Relaxed structures from a DFT study of CH3 adsorbed on Mo(111)

They can include metastable forms and reference structures, such as a clean host or a free molecule. Learned potentials proposed many of the starting structures, and made any amorphous part.

A slab (CH3Mo84), relaxed in rev-vdW-DF2 with the first 42 atoms held:
88
Lattice="11.7814 0 0 -5.8907 10.203 0 0 0 25" pbc="T T F"
Mo 9.257 0.486 6
Mo 1.683 1.943 6
Mo 5.891 3.401 6
Mo -1.683 4.859 6
Mo 2.525 6.316 6
Mo 6.732 7.774 6
Mo -0.841 9.231 6
Mo 6.732 0.972 6.909
Mo -0.841 2.429 6.909
Mo 3.366 3.887 6.909
Mo 7.574 5.344 6.909
Mo 0 6.802 6.909
Mo 4.208 8.26 6.909
Mo -3.366 9.717 6.909
Mo 0 0 7.818
Mo 4.208 1.458 7.818
Mo 8.415 2.915 7.818
Mo 0.842 4.373 7.818
Mo 5.049 5.83 7.818
Mo -2.525 7.288 7.818
Mo 1.683 8.745 7.818
Mo 9.257 0.486 8.727
Mo 1.683 1.943 8.727
Mo 5.891 3.401 8.727
Mo -1.683 4.859 8.727
Mo 2.525 6.316 8.727
Mo 6.732 7.774 8.727
Mo -0.841 9.231 8.727
Mo 6.732 0.972 9.636
Mo -0.841 2.429 9.636
Mo 3.366 3.887 9.636
Mo 7.574 5.344 9.636
Mo 0 6.802 9.636
Mo 4.208 8.26 9.636
Mo -3.366 9.717 9.636
Mo 0 0 10.545
Mo 4.208 1.458 10.545
Mo 8.415 2.915 10.545
Mo 0.842 4.373 10.545
Mo 5.049 5.83 10.545
Mo -2.525 7.288 10.545
Mo 1.683 8.745 10.545
Mo 9.257 0.485 11.468
Mo 1.681 1.947 11.468
Mo 5.891 3.397 11.466
Mo -1.685 4.859 11.467
Mo 2.523 6.317 11.461
Mo 6.733 7.776 11.465
Mo -0.842 9.231 11.467
Mo -0.014 6.799 12.344
Mo 6.732 0.959 12.408
Mo -0.84 2.432 12.409
Mo 3.362 3.879 12.391
Mo 7.573 5.339 12.399
Mo 4.204 8.261 12.392
Mo -3.367 9.713 12.399
Mo 11.775 0.003 13.292
Mo 4.206 1.46 13.295
Mo 8.413 2.906 13.296
Mo 0.826 4.391 13.302
Mo 5.049 5.827 13.287
Mo -2.517 7.284 13.297
Mo 1.663 8.73 13.303
Mo 2.52 6.311 14.208
Mo 9.237 0.48 14.293
Mo 1.668 1.952 14.292
Mo 5.884 3.396 14.289
Mo -1.683 4.861 14.289
Mo 6.733 7.775 14.288
Mo -0.845 9.22 14.286
Mo 6.731 0.946 15.039
Mo -0.834 2.441 15.038
Mo 3.348 3.9 15.021
Mo 7.57 5.334 15.022
Mo 4.187 8.247 15.014
Mo -3.367 9.722 15.022
Mo 0.001 6.797 15.071
Mo 4.196 1.457 15.741
Mo 8.407 2.903 15.745
Mo 5.047 5.829 15.736
Mo 5.875 10.201 15.739
Mo 0.876 4.4 15.791
Mo -2.604 7.295 15.752
Mo 1.702 8.702 15.788
C 0.75 6.656 17.191
H 1.247 5.696 17.533
H 1.571 7.361 17.529
H -0.078 6.817 17.901

A slab (CH3Mo84), relaxed in rev-vdW-DF2 with the first 42 atoms held:
88
Lattice="11.7814 0 0 -5.8907 10.203 0 0 0 25" pbc="T T F"
Mo 9.257 0.486 6
Mo 1.683 1.943 6
Mo 5.891 3.401 6
Mo -1.683 4.859 6
Mo 2.525 6.316 6
Mo 6.732 7.774 6
Mo -0.841 9.231 6
Mo 6.732 0.972 6.909
Mo -0.841 2.429 6.909
Mo 3.366 3.887 6.909
Mo 7.574 5.344 6.909
Mo 0 6.802 6.909
Mo 4.208 8.26 6.909
Mo -3.366 9.717 6.909
Mo 0 0 7.818
Mo 4.208 1.458 7.818
Mo 8.415 2.915 7.818
Mo 0.842 4.373 7.818
Mo 5.049 5.83 7.818
Mo -2.525 7.288 7.818
Mo 1.683 8.745 7.818
Mo 9.257 0.486 8.727
Mo 1.683 1.943 8.727
Mo 5.891 3.401 8.727
Mo -1.683 4.859 8.727
Mo 2.525 6.316 8.727
Mo 6.732 7.774 8.727
Mo -0.841 9.231 8.727
Mo 6.732 0.972 9.636
Mo -0.841 2.429 9.636
Mo 3.366 3.887 9.636
Mo 7.574 5.344 9.636
Mo 0 6.802 9.636
Mo 4.208 8.26 9.636
Mo -3.366 9.717 9.636
Mo 0 0 10.545
Mo 4.208 1.458 10.545
Mo 8.415 2.915 10.545
Mo 0.842 4.373 10.545
Mo 5.049 5.83 10.545
Mo -2.525 7.288 10.545
Mo 1.683 8.745 10.545
Mo 9.255 0.482 11.468
Mo 1.684 1.942 11.463
Mo 5.89 3.404 11.466
Mo -1.682 4.858 11.463
Mo 2.526 6.319 11.468
Mo 6.729 7.774 11.467
Mo -0.841 9.232 11.464
Mo 6.731 0.966 12.395
Mo -0.84 2.417 12.399
Mo 3.365 3.888 12.398
Mo 7.571 5.34 12.395
Mo 0.001 6.798 12.4
Mo 4.198 8.247 12.379
Mo -3.374 9.715 12.4
Mo 4.205 1.456 13.286
Mo 8.416 2.918 13.289
Mo 0.835 4.371 13.289
Mo 5.035 5.844 13.303
Mo -2.526 7.29 13.289
Mo 1.691 8.738 13.305
Mo 5.879 10.191 13.296
Mo 9.254 0.475 14.263
Mo 1.68 1.948 14.275
Mo 5.883 3.407 14.288
Mo -1.687 4.857 14.282
Mo 2.525 6.325 14.304
Mo 6.718 7.774 14.262
Mo -0.841 9.229 14.285
Mo 6.735 0.978 15.016
Mo -0.842 2.408 15.022
Mo 3.357 3.884 15.021
Mo 7.575 5.354 15.018
Mo -0.008 6.792 15.025
Mo -3.388 9.72 15.018
Mo 4.222 8.28 15.11
Mo 4.198 1.453 15.735
Mo 8.402 2.916 15.736
Mo 0.834 4.361 15.74
Mo -2.527 7.286 15.737
Mo 5.067 5.747 15.757
Mo 1.586 8.756 15.757
Mo 5.858 10.175 15.795
H 4.059 8.097 17.441
C 4.788 8.947 17.363
H 5.684 8.6 17.912
H 4.31 9.778 17.913

A slab (CH3Mo84), relaxed in rev-vdW-DF2 with the first 42 atoms held:
88
Lattice="11.7814 0 0 -5.8907 10.203 0 0 0 25" pbc="T T F"
Mo 9.257 0.486 6
Mo 1.683 1.943 6
Mo 5.891 3.401 6
Mo -1.683 4.859 6
Mo 2.525 6.316 6
Mo 6.732 7.774 6
Mo -0.841 9.231 6
Mo 6.732 0.972 6.909
Mo -0.841 2.429 6.909
Mo 3.366 3.887 6.909
Mo 7.574 5.344 6.909
Mo 0 6.802 6.909
Mo 4.208 8.26 6.909
Mo -3.366 9.717 6.909
Mo 0 0 7.818
Mo 4.208 1.458 7.818
Mo 8.415 2.915 7.818
Mo 0.842 4.373 7.818
Mo 5.049 5.83 7.818
Mo -2.525 7.288 7.818
Mo 1.683 8.745 7.818
Mo 9.257 0.486 8.727
Mo 1.683 1.943 8.727
Mo 5.891 3.401 8.727
Mo -1.683 4.859 8.727
Mo 2.525 6.316 8.727
Mo 6.732 7.774 8.727
Mo -0.841 9.231 8.727
Mo 6.732 0.972 9.636
Mo -0.841 2.429 9.636
Mo 3.366 3.887 9.636
Mo 7.574 5.344 9.636
Mo 0 6.802 9.636
Mo 4.208 8.26 9.636
Mo -3.366 9.717 9.636
Mo 0 0 10.545
Mo 4.208 1.458 10.545
Mo 8.415 2.915 10.545
Mo 0.842 4.373 10.545
Mo 5.049 5.83 10.545
Mo -2.525 7.288 10.545
Mo 1.683 8.745 10.545
Mo 9.26 0.489 11.469
Mo 1.689 1.931 11.459
Mo 5.888 3.402 11.468
Mo -1.696 4.861 11.457
Mo 2.534 6.327 11.459
Mo 6.732 7.774 11.467
Mo -0.84 9.23 11.469
Mo 6.731 0.966 12.408
Mo -0.84 2.426 12.397
Mo 3.361 3.882 12.396
Mo 7.572 5.341 12.404
Mo -0.001 6.794 12.397
Mo 4.207 8.256 12.405
Mo -3.368 9.711 12.406
Mo 0.838 4.371 13.189
Mo 11.775 0.004 13.292
Mo 4.202 1.46 13.29
Mo 8.415 2.913 13.292
Mo 5.042 5.826 13.293
Mo -2.524 7.285 13.292
Mo 1.674 8.742 13.291
Mo 9.244 0.479 14.301
Mo 1.664 1.976 14.285
Mo 5.891 3.4 14.298
Mo -1.654 4.849 14.281
Mo 2.496 6.285 14.279
Mo 6.726 7.771 14.296
Mo -0.852 9.233 14.303
Mo 6.725 0.969 15.029
Mo -0.826 2.45 15.029
Mo 3.329 3.891 15.026
Mo 7.578 5.343 15.02
Mo 0.004 6.766 15.027
Mo 4.197 8.247 15.018
Mo -3.379 9.721 15.02
Mo 4.197 1.456 15.735
Mo 8.406 2.912 15.737
Mo 5.042 5.825 15.738
Mo -2.534 7.284 15.738
Mo 1.674 8.738 15.735
Mo 5.88 10.197 15.737
Mo 0.828 4.366 15.883
C 0.804 4.389 18.023
H 1.148 3.409 18.396
H -0.216 4.584 18.395
H 1.484 5.178 18.386
